Relaxed surfaces of Ni8Ga4Cu3Ge4 (Amm2)

Miller indices refer to the conventional cell with roughly a = 5.0 Å, b = 7.6 Å, c = 13.2 Å. A slab's termination, or an adsorbate's site, needn't be the most stable one. Unless it was free, the lattice is the bulk crystal's, which may come from another functional.

A (001) slab (6 Cu, 8 Ga, 8 Ge and 16 Ni atoms), relaxed in RPBE with the first 19 atoms held:
38
Lattice="5.09 0 0 0 7.7582 0 0 0 26.2233" pbc="T T F"
Ga 0 1.949 6.04
Ga 0 5.809 6.04
Ni 1.275 0 6.627
Ni 3.815 0 6.627
Ni 1.303 3.879 6.602
Ni 3.787 3.879 6.602
Ge 2.545 1.82 7.524
Ge 2.545 5.938 7.524
Ga 0 3.879 8.631
Ga 0 0 8.654
Cu 2.545 3.879 8.801
Ni 1.286 1.918 9.886
Ni 3.804 1.918 9.886
Ni 1.286 5.84 9.886
Ni 3.804 5.84 9.886
Cu 0 0 11.028
Ge 2.545 0 10.966
Cu 0 3.879 11.023
Ge 2.545 3.879 11.179
Ga 0 1.932 12.538
Ga 0 5.826 12.538
Ni 1.322 0 13.238
Ni 3.768 0 13.238
Ni 1.291 3.879 13.279
Ni 3.799 3.879 13.279
Ge 2.545 2.107 14.364
Ge 2.545 5.651 14.364
Ga 0 3.879 15.349
Ga 0 0 15.361
Cu 2.545 0 15.468
Ni 1.276 1.926 16.647
Ni 3.814 1.926 16.647
Ni 1.276 5.832 16.647
Ni 3.814 5.832 16.647
Ge 2.545 3.879 17.385
Cu 0 3.879 17.759
Cu 0 0 17.874
Ge 2.545 0 17.917

A (001) slab (6 Cu, 8 Ga, 8 Ge and 16 Ni atoms), relaxed in RPBE with the first 19 atoms held:
38
Lattice="5.09 0 0 0 7.7582 0 0 0 26.2233" pbc="T T F"
Ge 2.545 0 5.807
Cu 0 0 5.856
Cu 0 3.879 5.968
Ge 2.545 3.879 6.353
Ni 1.276 1.927 7.088
Ni 3.814 1.927 7.088
Ni 1.276 5.831 7.088
Ni 3.814 5.831 7.088
Cu 2.545 0 8.252
Ga 0 0 8.367
Ga 0 3.879 8.374
Ge 2.545 2.097 9.388
Ge 2.545 5.662 9.388
Ni 1.291 3.879 10.439
Ni 3.799 3.879 10.439
Ni 1.329 0 10.486
Ni 3.761 0 10.486
Ga 0 1.932 11.179
Ga 0 5.827 11.179
Ge 2.545 3.879 12.543
Cu 0 0 12.681
Cu 0 3.879 12.687
Ge 2.545 0 12.775
Ni 1.282 1.905 13.904
Ni 3.808 1.905 13.904
Ni 1.282 5.853 13.904
Ni 3.808 5.853 13.904
Cu 2.545 3.879 14.924
Ga 0 0 15.078
Ga 0 3.879 15.094
Ge 2.545 1.823 16.222
Ge 2.545 5.935 16.222
Ni 1.275 0 17.112
Ni 3.815 0 17.112
Ni 1.303 3.879 17.129
Ni 3.787 3.879 17.129
Ga 0 1.95 17.692
Ga 0 5.808 17.692

A (001) slab with H added as an adsorbate (12 Cu, 16 Ga, 16 Ge, 1 H and 32 Ni atoms), relaxed in RPBE with the first 38 atoms held:
77
Lattice="5.09 7.7582 0 -5.09 7.7582 0 0 0 26.2233" pbc="T T F"
Ge -2.545 7.758 5.807
Ge 2.545 7.758 5.807
Cu 0 0 5.856
Cu 0 7.758 5.856
Cu 0 3.879 5.968
Cu 0 11.637 5.968
Ge -2.545 3.879 6.353
Ge 2.545 3.879 6.353
Ni -3.814 5.831 7.088
Ni -1.276 5.831 7.088
Ni 1.276 5.831 7.088
Ni 3.814 5.831 7.088
Ni -3.814 9.685 7.088
Ni -1.276 9.685 7.088
Ni 1.276 9.685 7.088
Ni 3.814 9.685 7.088
Cu -2.545 7.758 8.252
Cu 2.545 7.758 8.252
Ga 0 0 8.367
Ga 0 3.879 8.374
Ga 0 7.758 8.367
Ga 0 11.637 8.374
Ge -2.545 5.662 9.388
Ge 2.545 5.662 9.388
Ge -2.545 9.855 9.388
Ge 2.545 9.855 9.388
Ni -1.291 3.879 10.439
Ni 1.291 3.879 10.439
Ni -1.291 11.637 10.439
Ni 1.291 11.637 10.439
Ni -3.761 7.758 10.486
Ni -1.329 7.758 10.486
Ni 1.329 7.758 10.486
Ni 3.761 7.758 10.486
Ga 0 1.932 11.179
Ga 0 5.827 11.179
Ga 0 9.69 11.179
Ga 0 13.585 11.179
Ge -2.545 3.879 12.545
Ge 2.545 3.879 12.55
Cu 0 0 12.674
Cu -0.005 3.879 12.698
Cu 0 7.758 12.674
Cu 0.005 11.637 12.698
Ge -2.545 7.748 12.773
Ge 2.545 7.768 12.773
Ni 1.286 5.84 13.861
Ni 3.804 5.84 13.861
Ni -3.807 5.852 13.9
Ni -1.283 5.852 13.9
Ni -3.804 9.676 13.861
Ni -1.286 9.676 13.861
Ni 1.283 9.665 13.9
Ni 3.807 9.665 13.9
Cu -2.545 3.879 14.919
Cu 2.545 3.879 14.947
Ga 0 0 15.065
Ga 0.02 3.879 15.118
Ga 0 7.758 15.065
Ga -0.02 11.637 15.118
Ge 2.545 5.982 16.14
Ge -2.545 9.534 16.14
Ge -2.545 5.929 16.224
Ge 2.545 9.588 16.224
Ni -1.3 3.879 17.122
Ni -3.815 7.754 17.093
Ni -1.275 7.754 17.093
Ni 1.275 7.762 17.093
Ni 3.815 7.762 17.093
Ni 1.3 11.637 17.122
Ni 1.325 3.879 17.226
Ni -1.325 11.637 17.226
Ga 0.007 1.948 17.703
Ga 0.007 5.81 17.703
Ga -0.007 9.707 17.703
Ga -0.007 13.568 17.703
H 2.545 3.879 18.321

A (001) slab with H added as an adsorbate (12 Cu, 16 Ga, 16 Ge, 1 H and 32 Ni atoms), relaxed in RPBE with the first 38 atoms held:
77
Lattice="5.09 7.7582 0 -5.09 7.7582 0 0 0 26.2233" pbc="T T F"
Ga 0 1.949 6.04
Ga 0 5.809 6.04
Ga 0 9.708 6.04
Ga 0 13.567 6.04
Ni -1.303 3.879 6.602
Ni 1.303 3.879 6.602
Ni -3.815 7.758 6.627
Ni -1.275 7.758 6.627
Ni 1.275 7.758 6.627
Ni 3.815 7.758 6.627
Ni -1.303 11.637 6.602
Ni 1.303 11.637 6.602
Ge -2.545 5.938 7.524
Ge 2.545 5.938 7.524
Ge -2.545 9.579 7.524
Ge 2.545 9.579 7.524
Ga 0 3.879 8.631
Ga 0 11.637 8.631
Ga 0 0 8.654
Ga 0 7.758 8.654
Cu -2.545 3.879 8.801
Cu 2.545 3.879 8.801
Ni -3.804 5.84 9.886
Ni -1.286 5.84 9.886
Ni 1.286 5.84 9.886
Ni 3.804 5.84 9.886
Ni -3.804 9.677 9.886
Ni -1.286 9.677 9.886
Ni 1.286 9.677 9.886
Ni 3.804 9.677 9.886
Cu 0 0 11.028
Cu 0 3.879 11.023
Ge -2.545 7.758 10.966
Cu 0 7.758 11.028
Ge 2.545 7.758 10.966
Cu 0 11.637 11.023
Ge -2.545 3.879 11.179
Ge 2.545 3.879 11.179
Ga 0 1.93 12.532
Ga 0 5.826 12.544
Ga 0 9.692 12.537
Ga 0 13.585 12.543
Ni -3.771 7.76 13.247
Ni -1.321 7.759 13.236
Ni 1.321 7.759 13.236
Ni 3.771 7.76 13.247
Ni -1.294 3.878 13.276
Ni 1.294 3.878 13.276
Ni -1.291 11.637 13.285
Ni 1.291 11.637 13.285
Ge -2.543 5.665 14.341
Ge 2.543 5.665 14.341
Ge -2.542 9.846 14.341
Ge 2.542 9.846 14.341
Ga 0 3.81 15.323
Ga 0 7.792 15.348
Ga 0 11.658 15.348
Ga 0 15.512 15.367
Cu -2.535 7.748 15.481
Cu 2.535 7.748 15.481
Ni -3.813 9.695 16.649
Ni -1.276 9.688 16.64
Ni 1.276 9.688 16.64
Ni 3.813 9.695 16.649
Ni -3.81 5.841 16.662
Ni 3.81 5.841 16.662
Ni -1.291 5.858 16.735
Ni 1.291 5.858 16.735
Ge -2.522 11.63 17.359
Ge 2.522 11.63 17.359
Cu 0 3.855 17.741
H 0 5.802 17.827
Cu 0 11.641 17.76
Cu 0 0.014 17.885
Ge -2.57 7.83 17.924
Cu 0 7.836 17.89
Ge 2.57 7.83 17.924

A (001) slab with CH3 added as an adsorbate (1 C, 12 Cu, 16 Ga, 16 Ge, 3 H and 32 Ni atoms), relaxed in RPBE with the first 38 atoms held:
80
Lattice="5.09 7.7582 0 -5.09 7.7582 0 0 0 26.2233" pbc="T T F"
Ge -2.545 7.758 5.807
Ge 2.545 7.758 5.807
Cu 0 0 5.856
Cu 0 7.758 5.856
Cu 0 3.879 5.968
Cu 0 11.637 5.968
Ge -2.545 3.879 6.353
Ge 2.545 3.879 6.353
Ni -3.814 5.831 7.088
Ni -1.276 5.831 7.088
Ni 1.276 5.831 7.088
Ni 3.814 5.831 7.088
Ni -3.814 9.685 7.088
Ni -1.276 9.685 7.088
Ni 1.276 9.685 7.088
Ni 3.814 9.685 7.088
Cu -2.545 7.758 8.252
Cu 2.545 7.758 8.252
Ga 0 0 8.367
Ga 0 3.879 8.374
Ga 0 7.758 8.367
Ga 0 11.637 8.374
Ge -2.545 5.662 9.388
Ge 2.545 5.662 9.388
Ge -2.545 9.855 9.388
Ge 2.545 9.855 9.388
Ni -1.291 3.879 10.439
Ni 1.291 3.879 10.439
Ni -1.291 11.637 10.439
Ni 1.291 11.637 10.439
Ni -3.761 7.758 10.486
Ni -1.329 7.758 10.486
Ni 1.329 7.758 10.486
Ni 3.761 7.758 10.486
Ga 0 1.932 11.179
Ga 0 5.827 11.179
Ga 0 9.69 11.179
Ga 0 13.585 11.179
Ge -2.541 11.641 12.548
Ge 2.541 11.641 12.548
Cu 0 3.891 12.684
Cu 0 7.754 12.679
Cu 0 11.643 12.693
Cu 0 15.505 12.676
Ge -2.541 7.747 12.787
Ge 2.541 7.747 12.787
Ni -1.281 5.843 13.916
Ni 1.281 5.843 13.916
Ni -3.811 5.857 13.927
Ni 3.811 5.857 13.927
Ni -3.799 9.671 13.851
Ni -1.282 9.661 13.905
Ni 1.282 9.661 13.905
Ni 3.799 9.671 13.851
Cu -2.544 11.626 14.927
Cu 2.544 11.626 14.927
Ga 0 0.063 15.072
Ga 0 3.812 15.095
Ga 0 7.758 15.072
Ga 0 11.626 15.102
Ge -2.557 5.922 16.241
Ge 2.557 5.922 16.241
Ge -2.58 9.602 16.283
Ge 2.58 9.602 16.283
Ni -1.28 3.815 17.123
Ni 1.28 3.815 17.123
Ni -1.284 7.748 17.089
Ni 1.284 7.748 17.089
Ni -3.828 7.788 17.089
Ni 3.828 7.788 17.089
Ni -1.307 11.647 17.136
Ni 1.307 11.647 17.136
Ga 0 5.781 17.646
Ga 0 9.701 17.635
Ga 0 13.586 17.68
Ga 0 1.929 18.202
C 0 1.906 20.229
H 0 0.877 20.609
H -0.895 2.43 20.591
H 0.895 2.43 20.591

A (001) slab with CH3 added as an adsorbate (1 C, 12 Cu, 16 Ga, 16 Ge, 3 H and 32 Ni atoms), relaxed in RPBE with the first 38 atoms held:
80
Lattice="5.09 7.7582 0 -5.09 7.7582 0 0 0 26.2233" pbc="T T F"
Ga 0 1.949 6.04
Ga 0 5.809 6.04
Ga 0 9.708 6.04
Ga 0 13.567 6.04
Ni -1.303 3.879 6.602
Ni 1.303 3.879 6.602
Ni -3.815 7.758 6.627
Ni -1.275 7.758 6.627
Ni 1.275 7.758 6.627
Ni 3.815 7.758 6.627
Ni -1.303 11.637 6.602
Ni 1.303 11.637 6.602
Ge -2.545 5.938 7.524
Ge 2.545 5.938 7.524
Ge -2.545 9.579 7.524
Ge 2.545 9.579 7.524
Ga 0 3.879 8.631
Ga 0 11.637 8.631
Ga 0 0 8.654
Ga 0 7.758 8.654
Cu -2.545 3.879 8.801
Cu 2.545 3.879 8.801
Ni -3.804 5.84 9.886
Ni -1.286 5.84 9.886
Ni 1.286 5.84 9.886
Ni 3.804 5.84 9.886
Ni -3.804 9.677 9.886
Ni -1.286 9.677 9.886
Ni 1.286 9.677 9.886
Ni 3.804 9.677 9.886
Cu 0 0 11.028
Cu 0 3.879 11.023
Ge -2.545 7.758 10.966
Cu 0 7.758 11.028
Ge 2.545 7.758 10.966
Cu 0 11.637 11.023
Ge -2.545 3.879 11.179
Ge 2.545 3.879 11.179
Ga 0.008 1.933 12.539
Ga 0.008 5.825 12.539
Ga -0.01 9.691 12.539
Ga -0.01 13.584 12.539
Ni -3.771 7.753 13.236
Ni -1.321 7.753 13.235
Ni 1.319 7.763 13.236
Ni 3.769 7.763 13.235
Ni -1.292 3.879 13.272
Ni 1.295 3.879 13.296
Ni -1.296 11.637 13.296
Ni 1.292 11.638 13.272
Ge -2.546 5.662 14.351
Ge 2.544 5.653 14.374
Ge -2.546 9.865 14.375
Ge 2.544 9.856 14.351
Ga -0.008 3.879 15.342
Ga 0.007 11.637 15.342
Ga -0.002 7.759 15.366
Ga 5.088 7.759 15.366
Cu 2.544 7.747 15.462
Cu -2.546 7.77 15.462
Ni -3.813 5.848 16.63
Ni -1.283 5.846 16.629
Ni 1.277 9.67 16.631
Ni 3.807 9.672 16.63
Ni 1.281 1.959 16.673
Ni 1.281 5.801 16.672
Ni 3.803 5.797 16.669
Ni -1.287 9.721 16.67
Ge 2.54 11.638 17.356
Cu -0.063 3.88 17.722
Ge 2.538 3.88 17.722
Cu 0.056 11.638 17.723
Ge 2.54 7.69 17.893
Ge -2.55 7.827 17.893
Cu -0.005 7.758 17.87
Cu 5.085 7.759 17.87
C 2.526 3.882 19.771
H 1.495 3.911 20.149
H 3.063 4.768 20.131
H -2.075 10.726 20.132
